Relaxed crystal structures

V2Si (Pnma), no spin, relaxed in r2SCAN:
{"group": "Pnma", "cell": {"a": 6.301, "b": 3.214, "c": 7.792}, "sites": [["V", "4c", 0.0537, 0.25, 0.171], ["V", "4c", 0.1311, 0.25, 0.5644], ["Si", "4c", 0.2414, 0.25, 0.8618]]}
